Relaxed surfaces of NdScSi (I4/mmm)

Miller indices refer to the conventional cell with roughly a = 4.3 Å, c = 15.7 Å. A slab's termination, or an adsorbate's site, needn't be the most stable one. Unless it was free, the lattice is the bulk crystal's, which may come from another functional.

A (001) slab (4 Nd, 4 Sc and 4 Si atoms, net moment 3.6 μB), relaxed in r2SCAN+rVV10:
12
Lattice="4.2809 0 0 0 4.2809 0 0 0 29.1076" pbc="T T F"
Nd 0 0 7.851
Si 2.14 2.14 8.643
Sc 2.14 0 10.583
Sc 0 2.14 10.583
Si 2.14 2.14 12.497
Nd 0 0 13.421
Nd 2.14 2.14 15.686
Si 0 0 16.611
Sc 2.14 0 18.525
Sc 0 2.14 18.525
Si 0 0 20.465
Nd 2.14 2.14 21.257

A (112) slab (8 Nd, 8 Sc and 8 Si atoms, net moment 9.3 μB), relaxed in r2SCAN+rVV10:
24
Lattice="6.0541 0 0 0 8.4993 0 0 0 25.4626" pbc="T T F"
Si 0 1.788 7.894
Nd 3.027 2.597 8.191
Sc 1.494 8.04 8.467
Sc 4.56 8.04 8.467
Nd 0 4.743 8.962
Si 3.027 5.637 9.172
Si 3.027 0.729 10.577
Nd 0 1.552 10.947
Sc 1.52 6.876 11.297
Sc 4.534 6.876 11.297
Nd 3.027 3.722 11.741
Si 0 4.568 12.023
Si 0 8.118 13.439
Nd 3.027 0.465 13.721
Sc 1.52 5.81 14.165
Sc 4.534 5.81 14.165
Nd 0 2.635 14.516
Si 3.027 3.458 14.886
Si 3.027 7.049 16.29
Nd 0 7.943 16.5
Sc 1.494 4.646 16.996
Sc 4.56 4.646 16.996
Nd 3.027 1.59 17.271
Si 0 2.399 17.569

A (110) slab (8 Nd, 8 Sc and 8 Si atoms, net moment 6.5 μB), relaxed in r2SCAN+rVV10:
24
Lattice="6.0541 0 0 -3.027 7.942 0 0 0 27.6282" pbc="T T F"
Sc 5.512 0 7.946
Nd 2.953 2.724 9.348
Nd -0.074 5.218 9.348
Si -0.088 2.1 9.403
Si 2.939 5.842 9.403
Sc 1.426 0 10.621
Sc 4.49 0 10.833
Si 2.928 1.915 12.255
Si -0.099 6.027 12.255
Nd -0.091 2.838 12.353
Nd 2.936 5.104 12.353
Sc 1.378 0 13.732
Sc 4.405 0 13.896
Nd 2.936 2.838 15.275
Nd -0.091 5.104 15.275
Si -0.099 1.915 15.373
Si 2.928 6.027 15.373
Sc 1.463 0 16.795
Sc 4.453 0 17.008
Si 2.939 2.1 18.225
Si -0.088 5.842 18.225
Nd -0.074 2.724 18.281
Nd 2.953 5.218 18.281
Sc 2.485 0 19.683

A (100) slab (10 Nd, 10 Sc and 10 Si atoms, net moment 10.4 μB), relaxed in r2SCAN+rVV10:
30
Lattice="4.2809 0 0 0 15.884 0 0 0 24.0818" pbc="T T F"
Sc 2.14 0 7.501
Sc 2.14 7.942 7.739
Nd 0 5.054 7.803
Nd 0 10.83 7.803
Si 0 1.928 7.903
Si 0 13.956 7.903
Sc 0 0 9.795
Si 2.14 5.997 9.813
Si 2.14 9.887 9.813
Nd 2.14 2.776 9.917
Sc 0 7.942 9.893
Nd 2.14 13.108 9.917
Sc 2.14 0 12.041
Si 0 1.882 12.041
Nd 0 5.125 12.041
Sc 2.14 7.942 12.041
Nd 0 10.759 12.041
Si 0 14.002 12.041
Nd 2.14 2.776 14.165
Sc 0 7.942 14.189
Nd 2.14 13.108 14.165
Sc 0 0 14.287
Si 2.14 5.997 14.269
Si 2.14 9.887 14.269
Si 0 1.928 16.179
Si 0 13.956 16.179
Nd 0 5.054 16.278
Sc 2.14 7.942 16.342
Nd 0 10.83 16.278
Sc 2.14 0 16.581

A (101) slab (12 Nd, 12 Sc and 12 Si atoms, net moment 11.7 μB), relaxed in r2SCAN+rVV10:
36
Lattice="4.2809 0 0 0 16.4507 0 0 0 27.9202" pbc="T T F"
Sc 0 0.444 7.831
Nd 2.14 3.183 8.563
Nd 0 11.582 8.78
Si 0 14.55 9.42
Si 2.14 6.18 9.492
Sc 0 7.981 9.517
Sc 2.14 16.305 9.831
Si 2.14 10.012 10.133
Si 0 1.823 10.248
Nd 0 4.869 11.23
Nd 2.14 13.148 11.281
Sc 2.14 7.612 11.804
Sc 0 15.866 11.912
Nd 0 10.363 12.519
Nd 2.14 2.134 12.612
Si 2.14 5.248 13.487
Si 0 13.454 13.566
Sc 0 7.112 13.932
Sc 2.14 15.336 13.988
Si 0 0.749 14.433
Si 2.14 8.994 14.355
Nd 0 3.864 15.309
Nd 2.14 12.085 15.401
Sc 2.14 6.583 16.008
Sc 0 14.836 16.116
Nd 0 9.3 16.639
Nd 2.14 1.128 16.69
Si 2.14 4.174 17.672
Si 0 12.436 17.787
Sc 0 6.143 18.09
Sc 2.14 14.467 18.403
Si 0 16.269 18.428
Si 2.14 7.898 18.501
Nd 2.14 10.866 19.14
Nd 0 2.815 19.357
Sc 2.14 5.553 20.089

A (312) slab (16 Nd, 16 Sc and 16 Si atoms, net moment 17.1 μB), relaxed in r2SCAN+rVV10:
48
Lattice="8.4993 0 0 4.187 12.8321 0 0 0 25.5488" pbc="T T F"
Si 1.893 0.556 7.999
Sc 5.151 10.726 7.997
Nd 8.998 7.318 8.097
Sc 6.989 4.384 8.269
Nd 4.746 1.49 8.462
Si 3.354 8.545 8.499
Sc 5.603 7.073 9.026
Si 7.149 9.416 9.218
Sc 8.086 0.594 9.342
Nd 1.59 3.312 9.327
Si 4.612 4.321 9.681
Nd 10.032 10.577 9.683
Si 8.186 5.585 10.393
Nd 6.822 12.252 10.696
Sc 4.718 9.429 10.765
Sc 6.913 2.971 10.914
Nd 2.649 6.632 10.947
Si 5.657 0.463 11.108
Si 0.725 1.655 11.81
Sc 5.772 5.592 11.9
Nd 7.9 8.331 11.914
Sc 12.156 11.97 12.095
Nd 3.732 2.668 12.298
Si 10.89 9.415 12.419
Si 5.983 10.537 13.13
Nd 8.955 4.452 13.25
Sc 4.717 7.982 13.454
Sc 6.914 1.527 13.649
Nd 8.973 11.62 13.635
Si 3.462 5.464 13.739
Si 7.029 6.657 14.441
Nd 1.538 0.488 14.602
Sc 5.774 4.149 14.635
Sc 3.656 10.522 14.784
Nd 10.051 7.7 14.852
Si 4.5 1.535 15.156
Si 8.075 2.798 15.868
Nd 6.842 9.375 15.866
Nd 2.597 3.808 16.222
Sc 4.6 6.526 16.207
Si 9.724 10.536 16.331
Sc 7.084 0.047 16.522
Nd 7.94 5.63 17.087
Si 5.02 11.406 17.05
Sc 5.697 2.735 17.28
Si 2.294 6.563 17.55
Nd 7.875 12.633 17.452
Sc 3.223 9.225 17.552

A (107) slab (12 Nd, 12 Sc and 12 Si atoms, net moment 10 μB), relaxed in r2SCAN+rVV10 with the first 15 atoms held:
36
Lattice="4.2809 0 0 -2.1404 16.9579 0 0 0 28.9471" pbc="T T F"
Nd 0 13.619 11.979
Sc 0 1.765 12.469
Nd 2.14 6.87 12.958
Si 0 4.558 13.168
Sc 0 16.832 13.471
Si 2.14 12.148 13.775
Nd 0 9.837 13.984
Sc 2.14 14.941 14.474
Nd 2.14 3.088 14.963
Si 0 0.776 15.172
Sc 0 13.05 15.476
Si 2.14 8.366 15.78
Nd 0 6.054 15.989
Sc 2.14 11.159 16.478
Nd 0 16.263 16.968
Si 0 6.464 7.916
Nd 2.14 4.289 8.044
Sc 0 9.172 8.439
Sc 2.14 7.352 9.443
Si 0 2.723 9.77
Nd 2.14 0.462 10.06
Sc 0 5.511 10.487
Nd 2.14 10.478 10.975
Si 0 8.338 11.149
Sc 2.14 3.631 11.472
Si 2.14 15.95 11.778
Si 2.14 13.929 17.159
Sc 0 9.313 17.456
Si 2.14 4.565 17.849
Nd 0 2.391 17.86
Sc 2.14 7.401 18.482
Nd 0 12.459 18.882
Si 2.14 10.222 19.147
Sc 0 5.474 19.704
Nd 0 8.685 20.912
Si 2.14 6.645 21.027

A (118) slab (14 Nd, 14 Sc and 14 Si atoms, net moment 13.9 μB), relaxed in r2SCAN+rVV10:
42
Lattice="6.0541 0 0 3.027 14.4804 0 0 0 28.5418" pbc="T T F"
Nd 6.054 2.716 8.004
Si 3.027 3.268 8.607
Sc 1.498 5.613 9.336
Sc 4.556 5.613 9.336
Nd 3.027 0.331 9.565
Si 6.054 7.788 10.119
Si 6.054 0.771 10.235
Nd 3.027 8.278 10.798
Sc 1.522 3.079 11.021
Sc 4.533 3.079 11.021
Nd 3.027 12.279 11.147
Si 3.027 5.396 11.748
Si 6.054 12.792 11.868
Nd 6.054 5.879 12.512
Nd 6.054 9.73 12.55
Sc 1.515 0.561 12.706
Sc 4.539 0.561 12.706
Si 3.027 10.182 13.381
Si 6.054 2.84 13.457
Nd 3.027 3.373 14.183
Sc 4.541 12.508 14.271
Sc 7.568 12.508 14.271
Nd 3.027 7.164 14.358
Si 6.054 7.696 15.084
Si 3.027 0.355 15.16
Sc 4.539 9.975 15.836
Sc 7.57 9.975 15.836
Nd 6.054 0.806 15.991
Nd 6.054 4.658 16.03
Si 3.027 12.225 16.674
Si 3.027 5.141 16.794
Nd 6.054 12.738 17.395
Sc 4.532 7.458 17.521
Sc 7.576 7.458 17.521
Nd 3.027 2.259 17.744
Si 6.054 9.765 18.307
Si 6.054 2.748 18.423
Nd 3.027 10.206 18.977
Sc 1.498 4.923 19.206
Sc 4.556 4.923 19.206
Si 3.027 7.268 19.935
Nd 6.054 7.821 20.538

A (101) slab (6 Nd, 6 Sc and 6 Si atoms, net moment 5.8 μB), relaxed in r2SCAN+rVV10 with the first 6 atoms held:
18
Lattice="4.2809 0 0 -2.1404 8.2254 0 0 0 27.1857" pbc="T T F"
Sc 2.14 7.668 11.893
Nd 2.14 2.169 12.628
Si 2.14 5.252 13.459
Sc 0 7.111 13.96
Si 0 0.745 14.461
Nd 0 3.829 15.292
Sc 0 0.483 7.818
Nd 2.14 3.202 8.594
Si 2.14 6.363 9.392
Sc 0 8.114 9.81
Si 0 1.86 10.268
Nd 0 4.934 11.194
Sc 2.14 6.555 16.071
Nd 2.14 1.069 16.663
Si 2.14 4.167 17.715
Sc 0 6.172 18.359
Si 2.14 7.956 18.415
Nd 0 2.632 19.125

A (301) slab (16 Nd, 16 Sc and 16 Si atoms, net moment 14.1 μB), relaxed in r2SCAN+rVV10 with the first 18 atoms held:
48
Lattice="4.2809 0 0 -2.1404 23.9219 0 0 0 26.6042" pbc="T T F"
Si 2.14 21.621 11.393
Sc 0 23.539 11.566
Si 0 1.535 11.738
Nd 0 4.716 12.024
Sc 2.14 7.527 12.276
Nd 0 10.339 12.529
Si 0 13.519 12.815
Sc 2.14 15.437 12.987
Si 0 17.355 13.159
Nd 0 20.536 13.445
Sc 2.14 23.347 13.698
Nd 2.14 2.237 13.95
Si 2.14 5.418 14.236
Sc 0 7.336 14.408
Si 2.14 9.253 14.58
Nd 2.14 12.434 14.866
Sc 0 15.246 15.119
Nd 2.14 18.057 15.371
Nd 0 5.128 7.934
Sc 2.14 7.91 7.994
Nd 0 10.805 8.297
Sc 2.14 15.849 8.462
Si 0 13.904 8.688
Si 0 17.722 9.04
Nd 0 20.854 9.279
Sc 2.14 23.7 9.437
Nd 2.14 2.646 9.809
Si 2.14 5.832 9.95
Sc 0 7.767 10.137
Si 2.14 9.686 10.216
Nd 2.14 12.867 10.609
Sc 0 15.637 10.771
Nd 2.14 18.397 11.117
Si 2.14 21.203 15.762
Sc 0 23.135 15.851
Si 0 1.124 16.116
Nd 0 4.29 16.202
Sc 2.14 7.118 16.584
Si 0 13.173 16.86
Nd 0 9.919 17.146
Si 0 16.972 17.239
Sc 2.14 15.044 17.449
Nd 0 20.071 17.682
Sc 2.14 22.927 17.994
Nd 2.14 1.861 18.214
Si 2.14 4.909 18.213
Si 2.14 8.538 18.77
Sc 0 6.691 18.894

A (105) slab (10 Nd, 10 Sc and 10 Si atoms, net moment 8.8 μB), relaxed in r2SCAN+rVV10 with the first 11 atoms held:
30
Lattice="4.2809 0 0 -2.1404 13.3271 0 0 0 28.8169" pbc="T T F"
Nd 2.14 9.429 12.849
Si 0 1.443 12.862
Sc 0 4.309 13.133
Si 0 7.175 13.404
Nd 0 12.516 13.417
Sc 2.14 2.59 14.408
Nd 2.14 5.991 15.4
Si 2.14 11.332 15.413
Sc 0 0.871 15.684
Si 0 3.738 15.955
Nd 0 9.079 15.968
Si 0 8.287 7.923
Sc 0 11.04 8.03
Nd 2.14 6.148 8.367
Sc 2.14 9.39 9.295
Si 0 4.894 10.319
Nd 2.14 12.701 10.352
Sc 0 7.726 10.611
Si 0 10.616 10.843
Nd 2.14 2.62 10.873
Sc 2.14 6.004 11.852
Sc 0 12.517 16.94
Nd 2.14 2.544 17.931
Si 2.14 7.875 18.027
Sc 2.14 10.764 18.235
Nd 0 5.733 18.371
Si 0 0.288 18.457
Sc 0 9.046 19.74
Nd 0 12.408 20.453
Si 2.14 10.399 20.865

A (301) slab (16 Nd, 16 Sc and 16 Si atoms, net moment 16.4 μB), relaxed in r2SCAN+rVV10 with the first 18 atoms held:
48
Lattice="4.2809 0 0 -2.1404 23.9219 0 0 0 26.6373" pbc="T T F"
Sc 2.14 15.82 11.313
Si 0 17.738 11.485
Nd 0 20.919 11.771
Sc 2.14 23.73 12.024
Nd 2.14 2.62 12.276
Si 2.14 5.801 12.562
Sc 0 7.719 12.734
Si 2.14 9.636 12.907
Nd 2.14 12.817 13.192
Sc 0 15.629 13.445
Nd 2.14 18.44 13.698
Si 2.14 21.621 13.983
Sc 0 23.539 14.156
Si 0 1.535 14.328
Nd 0 4.716 14.614
Sc 2.14 7.527 14.866
Nd 0 10.339 15.119
Si 0 13.519 15.405
Sc 0 0.159 7.826
Nd 2.14 2.993 8.077
Sc 0 8.114 8.233
Si 2.14 6.162 8.46
Si 2.14 9.999 8.79
Nd 2.14 13.136 8.962
Sc 0 16.022 9.175
Nd 2.14 18.839 9.55
Si 2.14 22.038 9.758
Sc 0 23.85 9.888
Si 0 1.936 9.983
Nd 0 5.134 10.358
Sc 2.14 7.916 10.525
Nd 0 10.678 10.855
Si 0 13.892 11.043
Sc 2.14 15.449 15.57
Si 0 17.366 15.846
Nd 0 20.569 16.03
Sc 2.14 23.317 16.363
Nd 2.14 2.164 16.486
Si 2.14 5.431 16.945
Si 2.14 9.285 16.99
Sc 0 7.503 17.222
Nd 2.14 12.402 17.358
Sc 0 15.233 17.703
Nd 2.14 18.11 17.931
Si 2.14 21.237 18.098
Si 0 1.129 18.445
Nd 0 4.138 18.607
Sc 0 23.112 18.655
